Relaxed structures: SrYPt2P2

Films of SrYPt2P2 with (11-20) faces were cut to different thicknesses. Each has the bulk's composition, and bare surfaces. Indices refer to the conventional cell of the ordered crystal (P-3m1). The in-plane lattice was held at the bulk's, and all atoms relaxed.

SrYPt2P2 (P-3m1), relaxed in PBEsol:
{"group": "P-3m1", "cell": {"a": 4.09, "c": 8.28}, "sites": [["P", "2d", "1/3", "2/3", 0.7331], ["Pt", "2d", "1/3", "2/3", 0.2704], ["Sr", "1a", 0, 0, 0], ["Y", "1b", 0, 0, 0.5]]}

The (11-20) surface of SrYPt2P2 (P-3m1), 4.1 Å film, relaxed in r2SCAN:
12
Lattice="8.3798 0 0 0 7.1283 0 0 0 15.0445" pbc="T T F"
P 2.053 0.74 6.217
P 6.327 6.388 6.217
Sr 0 3.564 6.285
Y 4.19 3.564 6.89
Pt 6.209 1.415 7.007
Pt 2.17 5.714 7.007
Pt 2.17 2.15 8.038
Pt 6.209 4.979 8.038
Y 4.19 0 8.155
Sr 0 0 8.76
P 6.327 2.824 8.828
P 2.053 4.304 8.828

The (11-20) surface of SrYPt2P2 (P-3m1), 4.1 Å film, relaxed in PBEsol:
12
Lattice="8.2806 0 0 0 7.0833 0 0 0 15.0445" pbc="T T F"
P 2.047 0.764 6.221
P 6.234 6.319 6.221
Sr 0 3.542 6.324
Y 4.14 3.542 6.865
Pt 6.132 1.393 6.983
Pt 2.149 5.69 6.983
Pt 2.149 2.149 8.061
Pt 6.132 4.935 8.061
Y 4.14 0 8.179
Sr 0 0 8.721
P 6.234 2.777 8.823
P 2.047 4.306 8.823

The (11-20) surface of SrYPt2P2 (P-3m1), 6.1 Å film, relaxed in r2SCAN:
18
Lattice="8.3798 0 0 0 7.1283 0 0 0 17.089" pbc="T T F"
P 2.334 1.306 6.366
Sr 0 3.564 6.402
P 6.046 5.822 6.366
Y 4.19 3.564 6.656
Pt 6.083 1.049 6.765
Pt 2.297 6.079 6.765
Sr 0 0 8.545
Y 4.19 0 8.545
Pt 2.206 2.209 8.545
P 6.183 2.558 8.545
P 2.197 4.57 8.545
Pt 6.174 4.92 8.545
Pt 6.083 1.049 10.324
Pt 2.297 6.079 10.324
Y 4.19 3.564 10.433
P 2.334 1.306 10.723
Sr 0 3.564 10.687
P 6.046 5.822 10.723

The (11-20) surface of SrYPt2P2 (P-3m1), 6.1 Å film, relaxed in PBEsol:
18
Lattice="8.2806 0 0 0 7.0833 0 0 0 17.089" pbc="T T F"
P 2.334 1.287 6.372
Sr 0 3.542 6.431
P 5.946 5.797 6.372
Y 4.14 3.542 6.671
Pt 5.999 1.048 6.766
Pt 2.282 6.036 6.766
Sr 0 0 8.545
Y 4.14 0 8.545
Pt 2.178 2.181 8.545
P 6.119 2.548 8.545
P 2.162 4.535 8.545
Pt 6.103 4.903 8.545
Pt 5.999 1.048 10.323
Pt 2.282 6.036 10.323
Y 4.14 3.542 10.418
P 2.334 1.287 10.717
Sr 0 3.542 10.658
P 5.946 5.797 10.717

The (11-20) surface of SrYPt2P2 (P-3m1), 8.2 Å film, relaxed in r2SCAN:
24
Lattice="8.3798 0 0 0 7.1283 0 0 0 19.1335" pbc="T T F"
P 2.329 1.393 6.377
Sr 0 3.564 6.394
P 6.051 5.736 6.377
Pt 6.067 0.941 6.717
Y 4.19 3.564 6.687
Pt 2.313 6.187 6.717
Sr 0 0 8.436
P 6.181 2.457 8.461
P 2.199 4.672 8.461
Y 4.19 0 8.571
Pt 2.212 2.252 8.617
Pt 6.168 4.876 8.617
Pt 6.168 1.312 10.517
Pt 2.212 5.817 10.517
Y 4.19 3.564 10.563
P 2.199 1.108 10.673
Sr 0 3.564 10.697
P 6.181 6.021 10.673
Y 4.19 0 12.446
Pt 2.313 2.623 12.416
Pt 6.067 4.506 12.416
Sr 0 0 12.739
P 6.051 2.171 12.757
P 2.329 4.957 12.757

The (11-20) surface of SrYPt2P2 (P-3m1), 8.2 Å film, relaxed in PBEsol:
24
Lattice="8.2806 0 0 0 7.0833 0 0 0 19.1335" pbc="T T F"
P 2.343 1.361 6.389
Sr 0 3.542 6.439
P 5.937 5.722 6.389
Pt 5.975 0.952 6.732
Y 4.14 3.542 6.704
Pt 2.306 6.131 6.732
Sr 0 0 8.438
P 6.099 2.445 8.485
P 2.182 4.638 8.485
Y 4.14 0 8.606
Pt 2.17 2.239 8.601
Pt 6.11 4.845 8.601
Pt 6.11 1.303 10.533
Y 4.14 3.542 10.527
Pt 2.17 5.78 10.533
P 2.182 1.096 10.648
P 6.099 5.987 10.648
Sr 0 3.542 10.696
Y 4.14 0 12.429
Pt 2.306 2.59 12.401
Pt 5.975 4.494 12.401
Sr 0 0 12.695
P 5.937 2.181 12.744
P 2.343 4.903 12.744
